Relaxed surfaces of TiNiSi (Pnma)

Miller indices refer to the conventional cell with roughly a = 6.1 Å, b = 3.7 Å, c = 7.0 Å. A slab's termination, or an adsorbate's site, needn't be the most stable one. Unless it was free, the lattice is the bulk crystal's, which may come from another functional.

A (101) slab (12 Ni, 12 Si and 12 Ti atoms), relaxed in r2SCAN:
36
Lattice="3.6414 0 0 0 9.2788 0 0 0 27.1672" pbc="T T F"
Si 0.91 0.196 7.313
Ti 2.731 2.088 7.568
Ti 0.91 6.865 7.749
Ni 2.731 5.042 8.194
Si 0.91 3.755 8.266
Ni 2.731 8.953 8.609
Ni 0.91 1.487 9.325
Si 2.731 6.826 9.542
Ni 0.91 5.488 9.967
Ti 2.731 3.499 10.315
Ti 0.91 8.307 10.545
Si 2.731 0.92 10.595
Si 0.91 4.316 11.963
Ti 2.731 6.208 12.049
Ti 0.91 1.754 12.205
Ni 2.731 9.034 12.65
Si 0.91 7.71 13.071
Ni 2.731 3.748 13.211
Ni 0.91 5.531 13.956
Si 2.731 1.568 14.096
Ni 0.91 0.245 14.518
Ti 2.731 7.525 14.962
Ti 0.91 3.071 15.118
Si 2.731 4.963 15.204
Ti 2.731 0.972 16.623
Si 0.91 8.359 16.572
Ti 0.91 5.78 16.852
Ni 2.731 3.791 17.201
Si 0.91 2.452 17.625
Ni 2.731 7.792 17.842
Ni 0.91 0.325 18.558
Si 2.731 5.524 18.901
Ni 0.91 4.237 18.973
Ti 2.731 2.414 19.419
Ti 0.91 7.191 19.599
Si 2.731 9.083 19.854

A (210) slab (20 Ni, 20 Si and 20 Ti atoms), relaxed in r2SCAN:
60
Lattice="6.9675 0 0 0 9.5179 0 0 0 25.4063" pbc="T T F"
Si 4.344 0.333 7.309
Si 6.107 5.092 7.309
Ti 5.658 2.603 7.642
Ti 4.793 7.362 7.642
Ni 3.959 4.615 8.04
Ni 6.492 9.374 8.04
Ni 3.103 2.07 8.195
Ni 0.381 6.829 8.195
Si 0.868 1.629 8.519
Ti 1.281 4.165 8.501
Si 2.616 6.388 8.519
Ti 2.202 8.924 8.501
Si 4.311 3.155 9.746
Si 6.14 7.914 9.746
Ti 4.767 0.62 9.898
Ti 5.684 5.379 9.898
Ni 6.551 2.617 10.259
Ni 3.9 7.376 10.259
Ni 0.451 0.16 10.444
Ni 3.033 4.919 10.444
Ti 2.187 2.16 10.82
Ti 1.297 6.919 10.82
Si 0.826 4.391 11.019
Si 2.658 9.15 11.019
Si 6.133 1.17 12.048
Si 4.318 5.929 12.048
Ti 4.756 3.403 12.231
Ti 5.696 8.162 12.231
Ni 3.908 0.675 12.624
Ni 6.544 5.434 12.624
Ni 0.424 2.925 12.782
Ni 3.06 7.684 12.782
Ti 1.272 0.197 13.175
Ti 2.212 4.956 13.175
Si 2.65 2.43 13.358
Si 0.834 7.189 13.358
Si 6.142 3.968 14.387
Si 4.309 8.727 14.387
Ti 5.67 1.44 14.586
Ti 4.781 6.199 14.586
Ni 3.935 3.44 14.962
Ni 6.517 8.199 14.962
Ni 3.068 0.983 15.148
Ni 0.416 5.742 15.148
Ti 1.284 2.98 15.508
Ti 2.2 7.739 15.508
Si 0.828 0.445 15.66
Si 2.656 5.204 15.66
Si 4.352 1.971 16.888
Ti 5.686 4.194 16.905
Si 6.099 6.73 16.888
Ti 4.765 8.953 16.905
Ni 6.587 1.53 17.211
Ni 3.864 6.289 17.211
Ni 3.009 3.744 17.366
Ni 0.475 8.503 17.366
Ti 2.175 0.997 17.764
Ti 1.309 5.756 17.764
Si 0.861 3.267 18.098
Si 2.623 8.026 18.098

A (112) slab (20 Ni, 20 Si and 20 Ti atoms), relaxed in r2SCAN:
60
Lattice="7.1281 0 0 -3.4077 9.3672 0 0 0 25.269" pbc="T T F"
Si 2.112 4.713 7.41
Si -0.693 7.107 7.363
Ni 0.676 8.907 7.612
Ti 4.064 6.34 7.765
Ti 5.971 1.654 7.921
Ni 1.497 2.659 8.055
Ni 4.088 3.716 8.084
Si 3.458 1.567 8.348
Ti -0.432 4.665 8.265
Si 2.785 8.498 8.382
Ti -1.918 9.194 8.353
Ni 1.346 6.631 8.48
Ni -1.048 6.896 9.676
Si 0.146 2.686 9.815
Si 4.686 5.089 9.842
Ti 2.207 4.318 10.019
Ti 0.745 8.946 10.036
Ni 6.846 0.485 10.279
Ni 2.15 1.579 10.303
Ti 4.806 2.52 10.481
Ti 3.343 7.173 10.596
Si 0.918 6.42 10.769
Ni -0.484 4.61 10.95
Si -1.711 8.782 10.895
Ni 4.215 4.76 12.02
Si 5.425 0.589 12.076
Si 2.795 2.966 12.101
Ti 0.345 2.197 12.362
Ti -1.12 6.803 12.41
Ni 1.591 7.774 12.597
Ni -3.138 8.868 12.672
Ti 2.981 0.472 12.859
Ti 1.515 5.078 12.907
Ni 4.774 2.515 13.249
Si -0.935 4.309 13.168
Si 3.563 6.686 13.193
Ni 2.344 2.665 14.319
Si 0.164 7.86 14.374
Si 0.942 0.855 14.5
Ti 5.646 0.102 14.673
Ti 4.183 4.755 14.788
Ni -0.29 5.696 14.966
Ni 2.142 6.79 14.99
Ti -0.347 2.957 15.25
Ti -2.292 7.696 15.233
Si 4.303 2.186 15.427
Si 1.714 4.589 15.454
Ni 2.908 0.379 15.593
Ni 0.514 0.643 16.789
Si -1.598 5.708 16.921
Ti 0.371 7.448 16.916
Si 2.795 8.144 16.887
Ti 2.293 2.61 17.004
Ni 4.9 3.559 17.185
Ni 0.363 4.616 17.214
Ti 3.017 5.621 17.348
Ti 4.924 0.935 17.504
Ni -2.224 7.735 17.657
Si 2.553 0.167 17.906
Si -0.251 2.562 17.859

A (013) slab (24 Ni, 24 Si and 24 Ti atoms), relaxed in r2SCAN:
72
Lattice="6.1278 0 0 0 12.9571 0 0 0 25.2971" pbc="T T F"
Si 1.453 3.384 7.401
Si 1.611 9.862 7.401
Ti 0.034 1.256 7.61
Ti 3.03 7.735 7.61
Ni 0.874 5.557 7.825
Si 4.715 5.867 7.815
Ni 2.19 12.036 7.825
Si 4.477 12.345 7.815
Ni 5.366 3.673 7.965
Ni 3.826 10.152 7.965
Ti 3.141 1.59 8.19
Ti 6.05 8.068 8.19
Ti 2.953 4.509 9.208
Ti 0.111 10.987 9.208
Si 1.401 0.329 9.549
Si 1.663 6.807 9.549
Ni 0.892 2.552 9.611
Ni 2.172 9.03 9.611
Ni 5.251 0.525 9.866
Si 4.702 2.736 9.888
Ni 3.941 7.003 9.866
Si 4.49 9.214 9.888
Ti 5.986 5.052 10.106
Ti 3.206 11.531 10.106
Ti 2.937 1.466 11.271
Ti 0.126 7.944 11.271
Si 1.655 3.74 11.453
Ni 2.223 5.928 11.539
Si 1.409 10.218 11.453
Ni 0.841 12.407 11.539
Ni 3.944 3.949 11.775
Ni 5.248 10.427 11.775
Si 4.507 6.169 11.917
Si 4.685 12.648 11.917
Ti 5.993 1.979 12.06
Ti 3.199 8.457 12.06
Ti 0.135 4.838 13.237
Ti 2.929 11.317 13.237
Si 1.621 0.647 13.38
Si 1.443 7.126 13.38
Ni 2.184 2.868 13.522
Ni 0.88 9.347 13.522
Ni 3.905 0.889 13.758
Si 4.473 3.077 13.844
Ni 5.287 7.367 13.758
Si 4.719 9.556 13.844
Ti 3.19 5.351 14.026
Ti 6.001 11.83 14.026
Ti 0.142 1.765 15.191
Ti 2.922 8.243 15.191
Si 1.426 4.081 15.409
Ni 0.877 6.292 15.431
Si 1.638 10.56 15.409
Ni 2.187 12.771 15.431
Si 4.465 0.01 15.748
Ni 5.236 4.265 15.687
Si 4.726 6.488 15.748
Ni 3.956 10.744 15.687
Ti 3.175 2.308 16.09
Ti 6.017 8.787 16.09
Ti 2.986 5.227 17.107
Ti 0.078 11.706 17.107
Ni 0.762 3.144 17.332
Ni 2.302 9.622 17.332
Si 1.413 0.95 17.482
Ni 5.254 1.26 17.472
Si 1.651 7.429 17.482
Ni 3.937 7.738 17.472
Ti 6.094 5.561 17.687
Ti 3.098 12.039 17.687
Si 4.675 3.433 17.896
Si 4.516 9.912 17.896

A (201) slab (16 Ni, 16 Si and 16 Ti atoms), relaxed in r2SCAN:
48
Lattice="3.6414 0 0 0 15.2229 0 0 0 25.051" pbc="T T F"
Si 0.91 14.079 7.329
Ni 2.731 0.107 7.613
Ti 0.91 1.951 7.651
Ni 0.91 11.769 7.882
Si 0.91 4.577 8.026
Ti 0.91 8.749 7.959
Si 2.731 10.455 8.359
Ti 2.731 6.368 8.73
Ti 2.731 13.154 9.009
Ni 2.731 3.708 9.102
Ni 0.91 0.001 9.415
Si 2.731 1.416 9.381
Si 0.91 7.477 10.139
Ni 2.731 8.876 10.142
Ni 0.91 5.143 10.342
Ti 0.91 10.89 10.285
Ti 0.91 2.465 10.793
Si 0.91 13.441 10.886
Si 2.731 4.236 11.381
Ti 2.731 0.011 11.552
Ti 2.731 6.76 11.885
Ni 2.731 12.521 11.872
Ni 0.91 8.796 12.05
Si 2.731 10.193 12.051
Si 0.91 1.118 13
Ni 2.731 2.515 13.001
Ti 0.91 4.552 13.166
Ni 0.91 14.014 13.179
Ti 0.91 11.301 13.499
Si 0.91 7.076 13.67
Si 2.731 13.093 14.165
Ti 2.731 8.847 14.258
Ni 2.731 6.169 14.709
Ti 2.731 0.421 14.766
Ni 0.91 2.435 14.909
Si 2.731 3.835 14.912
Ni 2.731 11.311 15.636
Si 0.91 9.896 15.67
Ni 0.91 7.603 15.949
Ti 0.91 13.38 16.042
Ti 0.91 4.944 16.321
Si 0.91 0.856 16.692
Si 2.731 6.734 17.025
Ti 2.731 2.563 17.092
Ni 2.731 14.765 17.169
Ti 2.731 9.36 17.4
Ni 0.91 11.205 17.437
Si 2.731 12.455 17.722
